Relaxed surfaces of SbLiAlCu3O6 (C2/c)

Miller indices refer to the conventional cell with roughly a = 5.2 Å, b = 8.9 Å, c = 12.0 Å, beta = 106.9°. A slab's termination, or an adsorbate's site, needn't be the most stable one. Unless it was free, the lattice is the bulk crystal's, which may come from another functional.

A (13-2) slab (10 Al, 30 Cu, 10 Li, 60 O and 10 Sb atoms), relaxed in r2SCAN:
120
Lattice="8.9424 0 0 2.9446 11.9754 0 0 0 25.4372" pbc="T T F"
O 5.264 6.888 7.097
O 2.13 0.889 7.161
O 5.47 0.913 7.23
O 1.996 6.889 7.209
O 8.208 6.987 7.414
O 8.179 0.961 7.504
Li 3.582 6.016 7.62
Cu 11.014 8.655 7.554
Li 3.859 0.097 7.667
Cu 8.203 2.768 7.746
O 8.258 4.604 7.724
O 11.05 10.515 7.736
Cu 1.981 2.62 7.799
Cu 5.491 2.612 7.802
Sb 6.677 5.821 7.81
Al 9.676 5.889 7.849
Cu 5.129 8.575 7.825
Sb 3.689 11.736 7.849
Cu 8.289 8.724 7.91
Al 9.651 11.861 7.895
O 1.978 4.422 8.258
O 5.396 4.384 8.328
O 8.363 10.494 8.319
O 4.998 10.329 8.382
O 6.718 0.137 9.743
O 6.592 6.118 9.742
O 9.684 6.129 9.689
O 0.833 0.084 9.777
O 3.66 0.082 9.84
O 3.76 6.061 9.777
Cu 3.71 1.883 10.218
Sb 2.217 4.868 10.183
Al 5.201 4.87 10.195
Cu 6.627 7.899 10.248
Al 5.177 10.844 10.247
Cu 0.788 1.862 10.324
Cu 6.674 1.915 10.259
Cu 3.769 7.844 10.275
Cu 9.624 7.876 10.309
Sb 8.162 10.889 10.254
Li 8.183 4.969 10.357
Li 11.136 10.911 10.395
O 3.767 3.687 10.576
O 6.623 9.69 10.648
O 6.573 3.679 10.776
O 3.822 9.613 10.809
O 9.749 3.627 10.856
O 9.553 9.619 10.904
O 2.105 5.354 12.123
O 5.27 5.401 12.058
O 5.1 11.362 12.101
O 8.28 11.359 12.189
O 8.235 5.345 12.317
O 11.098 11.3 12.354
Cu 2.146 7.128 12.635
Cu 2.152 1.141 12.683
Cu 8.19 1.141 12.719
Li 3.704 4.132 12.688
Al 9.688 4.138 12.693
Sb 6.68 4.158 12.702
Cu 5.191 7.129 12.719
Sb 3.702 10.1 12.735
Li 6.678 10.126 12.749
Al 9.636 10.119 12.744
Cu 5.286 1.141 12.754
Cu 8.236 7.129 12.802
O 8.226 2.957 13.083
O 11.09 8.913 13.12
O 2.102 2.899 13.248
O 5.282 2.896 13.336
O 8.277 8.904 13.314
O 5.112 8.857 13.379
O 9.771 4.639 14.533
O 6.56 4.645 14.628
O 9.575 10.631 14.581
O 3.809 10.579 14.661
O 3.759 4.567 14.789
O 6.615 10.57 14.862
Li 8.189 3.347 15.043
Cu 6.649 0.42 15.113
Cu 9.701 6.381 15.128
Li 11.141 9.288 15.08
Cu 0.763 0.367 15.178
Cu 3.727 0.4 15.219
Sb 2.221 3.369 15.183
Al 5.205 3.414 15.19
Cu 3.756 6.359 15.189
Cu 6.613 6.414 15.162
Al 5.181 9.387 15.242
Sb 8.165 9.39 15.255
O 3.777 2.2 15.597
O 0.719 2.145 15.695
O 6.605 2.198 15.66
O 3.79 8.139 15.695
O 9.64 8.128 15.748
O 6.623 8.196 15.66
O 2.019 3.763 17.118
O 5.384 3.928 17.055
O 4.986 9.873 17.109
O 8.404 9.836 17.179
Al 0.732 2.396 17.542
Cu 2.093 5.533 17.527
Sb 6.693 2.522 17.588
Cu 5.253 5.683 17.612
Sb 3.705 8.437 17.627
Al 9.649 8.369 17.588
Cu 4.891 11.645 17.635
Cu 8.401 11.638 17.638
O 8.275 3.743 17.701
O 11.067 9.654 17.713
Cu 11.122 11.49 17.691
Li 3.578 2.185 17.77
Li 6.8 8.242 17.817
O 8.201 1.321 17.934
Cu 8.311 5.603 17.883
O 2.175 7.271 18.023
O 1.967 1.369 18.208
O 8.386 7.369 18.229
O 5.308 1.394 18.276
O 5.118 7.369 18.34

A (010) slab (6 Al, 18 Cu, 6 Li, 36 O and 6 Sb atoms), relaxed in r2SCAN:
72
Lattice="5.1638 0 0 -1.7605 11.4646 0 0 0 26.278" pbc="T T F"
O -0.028 1.758 7.247
O 1.729 3.974 7.247
O 1.445 7.648 7.201
O 3.66 9.549 7.201
Li 3.433 2.866 7.279
Cu 1.556 5.768 7.349
Cu -1.615 11.429 7.349
Al -0.029 8.598 7.518
Sb 0.851 2.866 8.58
O -0.961 7.507 8.554
Sb 2.552 8.598 8.634
O 0.902 9.69 8.554
Cu 2.597 0.047 8.789
O 2.557 1.855 8.813
O 4.309 3.878 8.813
Cu 4.269 5.685 8.789
Cu 5.091 0.026 10.129
O -0.099 1.869 10.106
O 1.801 3.863 10.106
Cu 1.775 5.706 10.129
Al 3.433 2.866 10.156
O 1.798 7.58 10.151
O 3.307 9.617 10.151
Li -0.029 8.598 10.292
O 2.703 1.835 11.62
Li 0.851 2.866 11.584
O 4.163 3.897 11.62
Al 2.552 8.598 11.636
Cu 4.185 5.737 11.657
O -0.999 7.585 11.708
O 0.94 9.612 11.708
Cu 0.92 11.459 11.657
O 1.663 7.569 12.959
O 3.442 9.628 12.959
Cu 0 0 13.139
Sb 3.433 2.866 13.138
Cu 1.702 5.732 13.139
Sb -0.029 8.598 13.14
O -0.039 1.837 13.319
O 1.74 3.896 13.319
Cu 2.484 0.005 14.621
O 2.463 1.852 14.57
Al 0.851 2.866 14.642
O 4.403 3.88 14.57
Cu -0.782 5.727 14.621
O -0.759 7.568 14.658
Li 2.552 8.598 14.694
O 0.701 9.629 14.658
Li 3.433 2.866 15.986
O 0.097 1.848 16.127
O 1.605 3.885 16.127
Cu 1.628 5.758 16.149
Al -0.029 8.598 16.122
Cu -1.687 11.439 16.149
O 1.602 7.602 16.172
O 3.503 9.595 16.172
Cu -0.865 5.779 17.489
O -0.906 7.587 17.465
O 0.847 9.61 17.465
Cu 0.807 11.418 17.489
Sb 0.851 2.866 17.644
O 2.501 1.775 17.724
O 4.364 3.958 17.724
Sb 2.552 8.598 17.698
Al 3.433 2.866 18.76
Cu 5.018 0.036 18.929
Cu 1.848 5.696 18.929
O 1.674 7.49 19.031
Li -0.029 8.598 18.999
O 3.431 9.707 19.031
O -0.256 1.916 19.077
O 1.958 3.817 19.077

A (100) slab (10 Al, 30 Cu, 10 Li, 60 O and 10 Sb atoms), relaxed in r2SCAN:
120
Lattice="8.9373 0 0 0 11.959 0 0 0 25.4531" pbc="T T F"
O 7.565 1.728 7.078
O 1.373 7.708 7.078
O 4.282 1.756 7.259
O 4.655 7.735 7.259
O 1.559 1.674 7.418
O 7.378 7.653 7.418
Cu 1.417 5.926 7.542
Cu 7.52 11.905 7.542
Li 5.885 2.602 7.662
O 1.546 4.08 7.723
Li 3.052 8.582 7.662
O 7.392 10.059 7.723
Cu 4.489 0.055 7.829
Sb 0.012 2.804 7.829
Cu 4.448 6.034 7.829
Sb 8.926 8.783 7.829
Al 3.014 2.781 7.863
Cu 7.489 5.914 7.932
Al 5.924 8.76 7.863
Cu 1.448 11.893 7.932
O 4.226 4.235 8.299
O 4.712 10.214 8.299
O 7.588 4.154 8.369
O 1.349 10.133 8.369
O 2.972 2.516 9.7
O 5.966 8.495 9.7
O 5.996 2.539 9.821
O 8.85 2.481 9.756
O 0.087 8.46 9.756
O 2.941 8.518 9.821
Cu 2.953 0.729 10.205
Al 7.44 3.707 10.238
Sb 4.46 3.752 10.215
Cu 5.984 6.708 10.205
Al 1.497 9.687 10.238
Sb 4.478 9.732 10.215
Cu 0.033 0.713 10.293
Cu 5.92 0.768 10.333
Cu 3.018 6.747 10.333
Cu 8.905 6.692 10.293
Li 1.492 3.661 10.381
Li 7.445 9.64 10.381
O 6.02 4.913 10.629
O 2.918 10.893 10.629
O 8.807 4.926 10.796
O 0.13 10.906 10.796
O 3.061 4.993 10.896
O 5.877 10.973 10.896
O 4.339 3.231 12.147
O 7.517 3.208 12.09
O 1.421 9.187 12.09
O 4.598 9.211 12.147
O 1.534 3.271 12.333
O 7.403 9.25 12.333
Cu 7.442 1.449 12.637
Cu 1.496 7.428 12.637
Cu 4.469 1.47 12.727
Al 2.996 4.459 12.727
Li 5.94 4.459 12.727
Sb 8.923 4.459 12.727
Cu 4.469 7.449 12.727
Sb 0.014 10.439 12.727
Li 2.998 10.439 12.727
Al 5.941 10.439 12.727
Cu 1.496 1.49 12.816
Cu 7.442 7.47 12.816
O 1.534 5.648 13.12
O 7.403 11.628 13.12
O 4.339 5.687 13.306
O 4.598 11.667 13.306
O 7.517 5.711 13.363
O 1.421 11.69 13.363
O 3.061 3.925 14.557
O 5.877 9.905 14.557
O 8.807 3.992 14.657
O 0.13 9.972 14.657
O 6.02 4.006 14.824
O 2.918 9.985 14.824
Cu 3.018 2.171 15.12
Li 1.492 5.258 15.072
Cu 5.92 8.151 15.12
Li 7.445 11.237 15.072
Cu 5.984 2.211 15.248
Cu 8.905 2.226 15.16
Sb 4.46 5.166 15.238
Al 7.44 5.211 15.215
Cu 0.033 8.206 15.16
Cu 2.953 8.19 15.248
Sb 4.478 11.146 15.238
Al 1.497 11.191 15.215
O 2.941 0.4 15.632
O 5.996 6.38 15.632
O 0.087 0.458 15.697
O 8.85 6.438 15.697
O 5.966 0.423 15.753
O 2.972 6.403 15.753
O 7.588 4.765 17.084
O 1.349 10.744 17.084
O 4.226 4.684 17.154
O 4.712 10.664 17.154
Cu 7.489 3.005 17.522
Cu 1.448 8.984 17.522
Sb 8.926 0.135 17.624
Al 5.924 0.159 17.591
Cu 4.448 2.884 17.625
Sb 0.012 6.115 17.624
Al 3.014 6.138 17.591
Cu 4.489 8.864 17.625
O 1.546 4.839 17.73
O 7.392 10.818 17.73
Li 3.052 0.337 17.791
Li 5.885 6.316 17.791
Cu 1.417 2.993 17.911
Cu 7.52 8.973 17.911
O 7.378 1.266 18.035
O 1.559 7.245 18.035
O 4.655 1.183 18.194
O 4.282 7.163 18.194
O 1.373 1.211 18.375
O 7.565 7.19 18.375

A (11-1) slab (6 Al, 18 Cu, 6 Li, 36 O and 6 Sb atoms), relaxed in r2SCAN with the first 26 atoms held:
72
Lattice="5.1609 0 0 -0.8808 11.5655 0 0 0 27.4901" pbc="T T F"
Li 3.87 7.251 11.486
O 0.559 8.272 11.572
Cu 0.417 10.092 11.86
O 1.155 0.346 12.147
Li 3.005 1.368 12.234
O 4.85 2.374 12.418
Cu 4.784 4.2 12.669
O -0.41 6.022 12.962
Sb 1.291 7.054 12.963
O 2.992 8.048 13.23
Cu 3.032 9.883 13.419
O 3.973 0.147 13.66
Al 0.425 1.172 13.711
O 2.039 2.176 13.933
Cu 2.149 4.015 14.076
O 2.259 5.854 14.218
Al 3.872 6.858 14.441
O 0.325 7.883 14.492
Cu 0.385 9.712 14.732
O 0.425 11.547 14.922
Sb 3.006 0.975 15.189
O 4.707 2.007 15.19
Cu 4.675 3.829 15.483
O 4.608 5.656 15.734
Li 1.293 6.661 15.918
O 3.143 7.683 16.004
O 3.337 8.978 7.161
Cu 3.244 10.732 7.697
O 3.929 0.912 7.817
Li 0.464 1.996 7.836
O 2.172 3.034 8.107
Cu 2.264 4.753 8.457
O 2.301 6.601 8.574
Sb 3.851 7.838 8.568
O 0.449 8.694 8.886
Cu 0.49 10.51 9.019
Al 3.039 1.808 9.109
O 1.425 0.749 9.228
O 4.637 2.822 9.526
Cu 4.747 4.64 9.604
O -0.274 6.472 9.636
Al 1.319 7.455 9.977
O 2.911 8.512 10.151
Cu 2.958 10.363 10.337
O 3.894 0.613 10.538
Sb 0.443 1.588 10.74
O 2.14 2.593 10.827
Cu 2.077 4.407 11.046
O 2.012 6.24 11.301
Cu 3.001 9.513 16.292
O 2.841 11.321 16.567
Li 0.413 0.73 16.771
O 2.259 1.753 16.838
Cu 2.196 3.566 17.044
O 2.15 5.406 17.253
Sb 3.847 6.461 17.385
O 0.379 7.414 17.821
Cu 0.422 9.278 17.933
Al 2.974 0.558 18.221
O 0.466 11.091 18.196
O 4.6 1.536 18.47
Cu 4.681 3.36 18.523
O 4.75 5.223 18.663
Al 1.302 6.032 18.754
O 2.836 7.217 18.929
Cu 2.878 9.075 18.966
O 2.951 10.842 19.242
O 2.091 1.541 19.525
Cu 1.947 3.33 19.724
Sb 0.401 0.342 19.801
O 1.839 5.1 20.13
Li 3.541 5.716 20.214
